Relaxed point defects in Zn3Be2Al5Te5As5 (P-4)

Each is one defect in a periodic cell, named by the atoms that it adds and removes. Nearby atoms may have rearranged, and its site needn't be the most stable one. Unless it was free, the lattice is the bulk crystal's, which may come from another functional.

S in place of one As atom (Al20As19Be8STe20Zn12, charge -1), loosely relaxed in r2SCAN:
80
Lattice="0 0 11.6452 12.9601 0 0 0 12.9601 0" pbc="T T T"
Be 7.798 2.542 0.037
Be 11.645 3.918 0.031
Be 2.525 5.149 0
Be 10.385 7.798 0
Be 1.329 9.046 0.035
Be 5.156 10.368 0.047
Te 8.451 0.595 1.388
Te 3.245 3.223 1.385
Te 10.974 5.864 1.39
Te 1.97 7.1 1.401
Te 9.714 9.705 1.403
Te 4.536 12.328 1.389
Te 12.299 2.038 1.471
Te 7.114 4.411 1.495
Te 5.75 8.46 1.501
Te 0.693 10.931 1.47
Al 10.37 1.29 3.109
Al 12.947 6.495 3.068
Al 7.775 9.049 3.115
Al 2.632 11.653 3.127
Zn 6.503 12.909 3.109
Zn 1.341 2.599 3.163
Al 5.104 3.857 3.191
Zn 9.061 5.176 3.155
Zn 11.655 10.355 3.159
Zn 3.832 7.668 3.286
As 5.858 1.888 4.41
As 9.692 3.209 4.418
As 0.593 4.562 4.362
As 8.372 7.108 4.449
As 12.305 8.405 4.437
As 7.154 10.981 4.44
As 11.037 12.33 4.433
As 2 0.635 4.46
As 3.246 9.724 4.46
As 4.365 5.696 4.621
Al 0.017 0.041 5.84
Al 4.018 1.123 5.834
Al 7.777 2.552 5.817
Al 11.648 3.87 5.77
Al 6.41 6.415 5.834
Al 10.354 7.74 5.822
Al 1.266 9.164 5.835
Al 5.217 10.293 5.838
Al 9.098 11.66 5.821
Al 2.231 5.113 6.136
As 8.441 0.634 7.23
As 12.376 1.999 7.193
S 3.572 2.892 7.197
As 7.185 4.506 7.214
As 11.04 5.807 7.211
As 5.827 8.363 7.245
As 9.748 9.708 7.197
As 1.89 7.293 7.252
As 0.638 11.077 7.251
As 4.601 12.191 7.26
Al 1.327 3.395 7.898
Zn 10.418 1.327 8.487
Zn 5.301 3.757 8.502
Al 9.123 5.152 8.534
Al 3.844 7.817 8.541
Zn 7.791 9.067 8.479
Al 11.665 10.37 8.537
Zn 0.001 6.512 8.56
Zn 2.589 11.742 8.579
Al 6.52 12.909 8.561
Te 2.059 0.857 10.079
Te 4.381 5.724 10.111
Te 8.524 7.144 10.179
Te 10.93 12.288 10.193
Te 5.889 1.89 10.284
Te 9.723 3.228 10.285
Te 0.604 4.552 10.287
Te 12.321 8.468 10.295
Te 3.24 9.734 10.289
Te 7.117 10.957 10.284
Zn 0.126 0.037 11.571
Be 3.874 1.281 11.605
Zn 6.438 6.43 11.608
Be 9.061 11.621 11.638

S in place of one As atom (Al20As19Be8STe20Zn12, atomic moments summing to 0.3 μB), loosely relaxed in r2SCAN:
80
Lattice="0 0 11.6452 12.9601 0 0 0 12.9601 0" pbc="T T T"
Be 7.801 2.554 0.01
Be 2.53 5.166 0.035
Be 10.405 7.792 0.007
Be 1.319 9.049 0.027
Be 5.152 10.396 0.02
Be 11.616 3.934 0.071
Te 8.438 0.609 1.383
Te 3.238 3.233 1.394
Te 10.99 5.869 1.433
Te 1.973 7.112 1.417
Te 9.72 9.705 1.392
Te 4.514 12.348 1.372
Te 12.282 2.047 1.48
Te 7.164 4.42 1.47
Te 5.768 8.502 1.474
Te 0.692 10.944 1.458
Al 10.354 1.289 3.12
Al 5.164 3.867 3.12
Al 0.021 6.459 3.114
Al 7.781 9.075 3.111
Zn 11.657 10.337 3.15
Al 2.624 11.655 3.133
Zn 6.483 12.936 3.107
Zn 1.324 2.579 3.164
Zn 9.08 5.175 3.181
Zn 3.865 7.739 3.22
As 5.846 1.932 4.408
As 0.66 4.52 4.445
As 8.401 7.133 4.435
As 12.316 8.385 4.438
As 7.143 11.007 4.432
As 11.022 12.309 4.415
As 1.971 0.63 4.466
As 9.727 3.215 4.451
As 4.487 5.757 4.502
As 3.243 9.723 4.468
Al 3.973 1.221 5.806
Al 7.775 2.579 5.82
Al 11.686 3.85 5.837
Al 6.461 6.474 5.826
Al 10.364 7.741 5.827
Al 1.29 9.056 5.838
Al 5.205 10.345 5.831
Al 9.089 11.663 5.819
Al 12.955 12.931 5.835
Al 2.524 5.12 5.929
S 3.343 3.137 7.125
As 8.41 0.642 7.216
As 12.339 1.915 7.211
As 7.153 4.536 7.207
As 11.02 5.793 7.217
As 1.943 7.123 7.248
As 5.822 8.403 7.239
As 9.741 9.709 7.194
As 0.635 10.993 7.232
As 4.571 12.282 7.238
Al 1.289 2.893 8.351
Zn 10.368 1.295 8.493
Zn 5.249 3.837 8.491
Al 9.097 5.159 8.547
Zn 0.002 6.437 8.536
Al 3.862 7.805 8.544
Zn 7.79 9.081 8.485
Al 11.659 10.337 8.542
Zn 2.585 11.684 8.502
Al 6.499 12.939 8.555
Te 2.049 0.831 10.057
Te 4.392 5.751 10.151
Te 8.531 7.161 10.189
Te 10.913 12.27 10.187
Te 5.86 1.937 10.253
Te 9.729 3.226 10.276
Te 0.586 4.559 10.347
Te 12.343 8.424 10.274
Te 3.228 9.74 10.27
Te 7.104 10.986 10.268
Zn 0.047 0.052 11.585
Be 3.888 1.331 11.607
Zn 6.461 6.454 11.626
Be 9.045 11.625 11.644

S in place of one As atom (Al40As39Be16STe40Zn24, charge +1), relaxed in r2SCAN:
160
Lattice="0 12.9601 -11.6452 12.9601 0 -11.6452 -12.9601 0 -11.6452" pbc="T T T"
As -1.946 12.338 -30.52
Al 1.276 9.075 -29.117
Al -3.878 11.684 -29.114
Al -0.006 12.948 -29.115
As -3.225 9.722 -27.75
As 1.936 7.143 -27.73
As 0.62 11.01 -27.713
As 4.551 12.326 -27.708
Zn 2.598 11.618 -26.455
Zn -0.01 6.471 -26.441
Al 3.86 7.787 -26.406
Zn -5.169 9.094 -26.448
Al -1.313 10.343 -26.399
Al 6.496 12.947 -26.384
Te -4.421 7.168 -24.752
Te -2.061 12.281 -24.754
Te 0.614 4.526 -24.685
Te -0.619 8.422 -24.682
Te 3.237 9.719 -24.675
Te -5.856 11.008 -24.682
Te 7.096 10.996 -24.677
Be -1.324 3.931 -23.285
Be 2.544 5.167 -23.304
Be -2.548 7.8 -23.288
Be 1.319 9.034 -23.288
Be -7.795 10.412 -23.289
Be 5.153 10.405 -23.279
Be -3.928 11.638 -23.288
Be 9.034 11.637 -23.296
Te 3.236 3.24 -21.92
Te -1.954 5.857 -21.89
Te 1.956 7.1 -21.897
Te -3.235 9.723 -21.902
Te 9.726 9.723 -21.905
Te -8.428 12.346 -21.899
Te 4.529 12.345 -21.901
Te -0.687 2.06 -21.83
Te -5.79 4.42 -21.829
Te -7.177 8.536 -21.836
Te 5.781 8.529 -21.817
Te -12.273 10.912 -21.819
Te 0.689 10.907 -21.837
Al -2.619 1.312 -20.182
Zn 1.315 2.606 -20.161
Al 5.165 3.866 -20.2
Al 0.009 6.48 -20.194
Al -5.175 9.092 -20.187
Al 7.79 9.095 -20.183
Al -10.338 11.662 -20.171
Al 2.611 11.651 -20.177
Zn -3.878 5.186 -20.126
Zn -9.086 7.784 -20.13
Zn 3.856 7.774 -20.115
Zn -1.305 10.361 -20.133
Zn 11.652 10.358 -20.126
As 1.941 0.652 -18.857
As -8.417 5.824 -18.871
As 4.546 5.795 -18.852
As -4.553 7.147 -18.871
As 8.414 7.137 -18.883
As -0.649 8.399 -18.865
As 12.303 8.396 -18.862
As -5.821 11.016 -18.857
As 7.148 11.017 -18.856
As -1.938 12.332 -18.868
As 5.802 1.966 -18.835
As -3.244 3.231 -18.838
As 0.66 4.539 -18.849
As -9.723 9.739 -18.836
As 3.239 9.731 -18.831
Al 3.883 1.263 -17.48
Al -5.203 2.607 -17.458
Al 7.777 2.588 -17.464
Al -1.298 3.89 -17.468
Al -10.362 5.201 -17.474
Al 2.586 5.219 -17.488
Al -6.487 6.491 -17.47
Al 6.487 6.498 -17.472
Al -2.603 7.767 -17.482
Al 10.358 7.757 -17.475
Al 1.28 9.073 -17.473
Al -7.763 10.366 -17.47
Al 5.205 10.369 -17.464
Al -3.875 11.672 -17.477
Al 0.008 12.954 -17.469
As 8.407 0.645 -16.079
As -4.544 0.663 -16.077
As -0.601 1.956 -16.083
As -9.733 3.24 -16.102
S 3.184 3.228 -16.112
As 7.122 4.541 -16.088
As -5.822 4.559 -16.067
As -1.953 5.824 -16.084
As 10.996 5.806 -16.086
As 1.948 7.123 -16.066
As -7.15 8.424 -16.063
As 5.827 8.42 -16.064
As -3.227 9.721 -16.101
As 0.632 11.004 -16.067
As 4.571 12.311 -16.076
Zn -2.588 1.317 -14.798
Zn 10.363 1.306 -14.805
Al -11.652 2.61 -14.765
Al 1.316 2.611 -14.769
Zn -7.782 3.877 -14.812
Zn 5.199 3.891 -14.785
Al -3.875 5.174 -14.754
Zn -0.021 6.493 -14.782
Al 3.876 7.808 -14.759
Zn -5.18 9.085 -14.812
Al -1.306 10.348 -14.762
Zn 2.609 11.654 -14.817
Al -6.468 0.007 -14.739
Al 9.079 5.165 -14.748
Te -10.894 0.685 -13.114
Te 2.084 0.694 -13.138
Te 5.845 1.954 -13.053
Te 0.64 4.53 -13.06
Te -8.543 5.79 -13.111
Te 4.404 5.786 -13.123
Te -4.422 7.176 -13.107
Te -2.059 12.274 -13.109
Te -7.096 1.964 -13.04
Te -3.237 3.235 -13.032
Te 9.721 3.237 -13.031
Te -0.615 8.438 -13.03
Te 3.24 9.73 -13.032
Zn 0.001 0.009 -11.657
Be -9.028 1.321 -11.659
Be -1.321 3.916 -11.652
Zn -6.486 6.483 -11.652
Be 3.925 1.329 -11.64
Be -5.161 2.549 -11.641
Be 7.799 2.56 -11.648
Be 2.551 5.157 -11.638
Zn 6.487 6.472 -11.646
Be -2.55 7.8 -11.65
Be 1.329 9.041 -11.634
Te 8.422 0.621 -10.262
Te 3.236 3.239 -10.253
Te -1.948 5.854 -10.265
Te 1.958 7.1 -10.256
Te -4.534 0.622 -10.246
Te -0.679 2.06 -10.189
Te -5.79 4.424 -10.183
Al 0 6.476 -8.552
Zn -6.492 0.002 -8.495
Zn 6.479 0.005 -8.497
Al -2.606 1.3 -8.536
Zn 1.306 2.6 -8.475
Al 5.173 3.872 -8.528
Zn -3.865 5.17 -8.489
As 1.949 0.624 -7.223
As 5.817 1.949 -7.205
As -3.234 3.22 -7.196
As 0.651 4.56 -7.212
Al 3.881 1.282 -5.821
Al -1.279 3.872 -5.82
As -0.626 1.936 -4.423
Zn 0.006 0.002 -0.01

S in place of one As atom (Al20As19Be8STe20Zn12, charge +1), relaxed in HSE06:
80
Lattice="0 0 11.6452 12.9601 0 0 0 12.9601 0" pbc="T T T"
Be 7.803 2.551 0.004
Be 1.332 9.031 0.016
Be 5.15 10.413 0.011
Te 8.423 0.613 1.378
Te 3.24 3.239 1.367
Te 11.02 5.855 1.378
Te 1.973 7.089 1.381
Te 9.724 9.72 1.372
Te 4.537 12.359 1.38
Te 12.279 2.073 1.456
Te 7.174 4.409 1.457
Te 5.781 8.544 1.46
Te 0.701 10.901 1.464
Al 10.345 1.305 3.091
Al 5.169 3.862 3.086
Al 0.017 6.475 3.079
Al 7.789 9.099 3.09
Al 2.633 11.654 3.106
Zn 6.477 0.004 3.169
Zn 1.313 2.603 3.159
Zn 9.092 5.18 3.172
Zn 3.874 7.78 3.188
Zn 11.653 10.352 3.167
As 1.948 0.628 4.433
As 0.656 4.553 4.45
As 4.551 5.786 4.437
As 8.402 7.154 4.411
As 12.311 8.377 4.427
As 7.153 11.008 4.442
As 11.019 12.344 4.413
As 5.798 1.973 4.465
As 9.727 3.212 4.452
As 3.238 9.745 4.47
Al 3.883 1.259 5.813
Al 7.771 2.6 5.83
Al 11.669 3.877 5.827
Al 2.589 5.22 5.802
Al 6.481 6.499 5.82
Al 10.353 7.757 5.808
Al 1.275 9.068 5.814
Al 5.204 10.374 5.824
Al 9.092 11.677 5.817
Al 0.001 12.939 5.821
As 8.404 0.653 7.204
As 12.375 1.947 7.211
S 3.177 3.224 7.166
As 7.132 4.553 7.21
As 10.989 5.807 7.201
As 1.958 7.13 7.217
As 5.807 8.421 7.225
As 9.747 9.719 7.181
As 0.618 10.997 7.226
As 4.581 12.334 7.229
Zn 10.371 1.312 8.478
Al 1.324 2.614 8.529
Zn 5.191 3.881 8.488
Zn 12.941 6.485 8.489
Al 3.869 7.801 8.545
Zn 7.787 9.086 8.469
Al 11.649 10.335 8.546
Zn 2.606 11.637 8.466
Al 9.08 5.167 8.556
Al 6.511 12.95 8.572
Te 2.094 0.703 10.159
Te 5.859 1.957 10.245
Te 0.628 4.521 10.237
Te 4.396 5.774 10.168
Te 8.552 7.173 10.188
Te 10.892 12.268 10.18
Te 9.719 3.234 10.269
Te 12.355 8.428 10.274
Te 3.237 9.722 10.271
Te 7.094 10.992 10.273
Zn 0.001 0.003 11.636
Be 3.937 1.331 11.636
Be 11.632 3.921 11.643
Be 2.542 5.153 11.636
Zn 6.483 6.478 11.641
Be 10.419 7.8 11.644
Be 9.028 11.631 11.639

S in place of one As atom (Al20As19Be8STe20Zn12, atomic moments summing to 0.3 μB), relaxed in HSE06:
80
Lattice="0 0 11.6452 12.9601 0 0 0 12.9601 0" pbc="T T T"
Be 7.799 2.545 0.011
Be 2.517 5.158 0.036
Be 10.411 7.798 0.013
Be 1.327 9.039 0.029
Be 5.141 10.402 0.022
Be 11.612 3.935 0.073
Te 8.442 0.601 1.368
Te 3.239 3.226 1.374
Te 10.995 5.872 1.421
Te 1.974 7.106 1.407
Te 9.722 9.714 1.383
Te 4.514 12.357 1.362
Te 12.282 2.061 1.484
Te 7.161 4.404 1.47
Te 5.778 8.527 1.472
Te 0.702 10.918 1.462
Al 10.347 1.29 3.104
Al 5.153 3.856 3.11
Al 0.024 6.461 3.098
Al 7.788 9.077 3.101
Al 2.631 11.648 3.115
Zn 6.486 12.943 3.119
Zn 1.324 2.595 3.179
Zn 9.08 5.175 3.189
Zn 3.873 7.755 3.218
Zn 11.663 10.342 3.169
As 5.846 1.942 4.42
As 8.387 7.139 4.439
As 12.321 8.37 4.442
As 7.145 10.996 4.433
As 11.019 12.326 4.419
As 1.971 0.617 4.452
As 9.726 3.203 4.453
As 0.647 4.538 4.463
As 4.502 5.757 4.486
As 3.241 9.736 4.475
Al 3.967 1.215 5.797
Al 7.779 2.577 5.828
Al 11.677 3.846 5.843
Al 6.457 6.469 5.834
Al 10.359 7.741 5.821
Al 1.288 9.059 5.839
Al 5.207 10.343 5.834
Al 9.088 11.661 5.817
Al 0.003 12.925 5.833
Al 2.535 5.123 5.919
S 3.333 3.128 7.105
As 8.405 0.634 7.214
As 12.359 1.913 7.208
As 7.156 4.534 7.213
As 11.016 5.796 7.211
As 1.949 7.124 7.239
As 5.809 8.398 7.24
As 9.75 9.709 7.188
As 0.627 10.989 7.24
As 4.591 12.287 7.235
Al 1.295 2.912 8.354
Zn 10.371 1.302 8.482
Zn 5.221 3.858 8.481
Al 9.104 5.152 8.549
Zn 0 6.449 8.534
Zn 7.79 9.076 8.474
Zn 2.595 11.681 8.497
Al 3.858 7.798 8.552
Al 11.655 10.331 8.552
Al 6.505 12.939 8.573
Te 2.042 0.839 10.064
Te 4.371 5.758 10.17
Te 8.561 7.153 10.184
Te 10.901 12.259 10.185
Te 5.862 1.945 10.253
Te 9.722 3.235 10.292
Te 12.343 8.44 10.293
Te 3.233 9.722 10.277
Te 7.093 10.98 10.281
Te 0.579 4.552 10.359
Zn 0.037 0.03 11.605
Be 3.889 1.329 11.593
Zn 6.474 6.466 11.63
Be 9.038 11.62 11.636

S in place of one As atom (Al20As19Be8STe20Zn12, charge -1), relaxed in HSE06:
80
Lattice="0 0 11.6452 12.9601 0 0 0 12.9601 0" pbc="T T T"
Be 7.798 2.535 0.032
Be 11.646 3.922 0.025
Be 1.33 9.028 0.037
Be 5.157 10.38 0.044
Te 8.456 0.594 1.378
Te 3.248 3.22 1.373
Te 10.988 5.871 1.375
Te 1.972 7.087 1.389
Te 9.719 9.71 1.387
Te 4.532 12.33 1.379
Te 12.285 2.049 1.468
Te 7.118 4.394 1.494
Te 5.766 8.492 1.492
Te 0.706 10.902 1.474
Al 10.364 1.295 3.099
Al 12.949 6.502 3.054
Al 7.786 9.061 3.106
Al 2.638 11.65 3.113
Zn 6.493 12.931 3.124
Zn 1.329 2.599 3.175
Al 5.097 3.866 3.18
Zn 9.072 5.18 3.162
Zn 11.657 10.359 3.174
Zn 3.856 7.69 3.253
As 5.844 1.911 4.422
As 9.69 3.203 4.425
As 0.584 4.576 4.364
As 8.37 7.121 4.447
As 12.304 8.396 4.442
As 7.156 10.981 4.44
As 11.036 12.345 4.434
As 2.006 0.622 4.457
As 3.249 9.73 4.455
As 4.353 5.703 4.612
Al 0.022 0.042 5.837
Al 4.021 1.095 5.841
Al 7.771 2.558 5.823
Al 11.649 3.859 5.771
Al 6.406 6.408 5.819
Al 10.353 7.734 5.825
Al 1.264 9.178 5.828
Al 5.222 10.283 5.838
Al 9.099 11.661 5.818
Al 2.216 5.153 6.13
As 8.426 0.629 7.223
As 12.394 1.997 7.199
S 3.554 2.855 7.195
As 7.18 4.514 7.219
As 11.035 5.793 7.208
As 5.818 8.346 7.238
As 9.76 9.711 7.191
As 1.889 7.319 7.261
As 0.635 11.081 7.255
As 4.606 12.167 7.272
Al 1.339 3.414 7.877
Zn 10.408 1.319 8.473
Zn 5.267 3.775 8.493
Al 9.122 5.15 8.544
Zn 7.786 9.074 8.462
Al 11.667 10.366 8.546
Zn 0.005 6.484 8.566
Al 3.846 7.814 8.556
Zn 2.591 11.714 8.61
Al 6.513 12.919 8.572
Te 2.054 0.868 10.086
Te 4.376 5.73 10.123
Te 8.546 7.154 10.178
Te 10.921 12.276 10.203
Te 5.882 1.894 10.294
Te 9.724 3.229 10.293
Te 0.619 4.516 10.292
Te 12.329 8.466 10.297
Te 3.246 9.713 10.315
Te 7.108 10.967 10.286
Zn 0.123 0.021 11.596
Be 3.866 1.276 11.601
Be 2.526 5.141 11.642
Zn 6.461 6.448 11.625
Be 10.398 7.804 11.642
Be 9.049 11.618 11.634
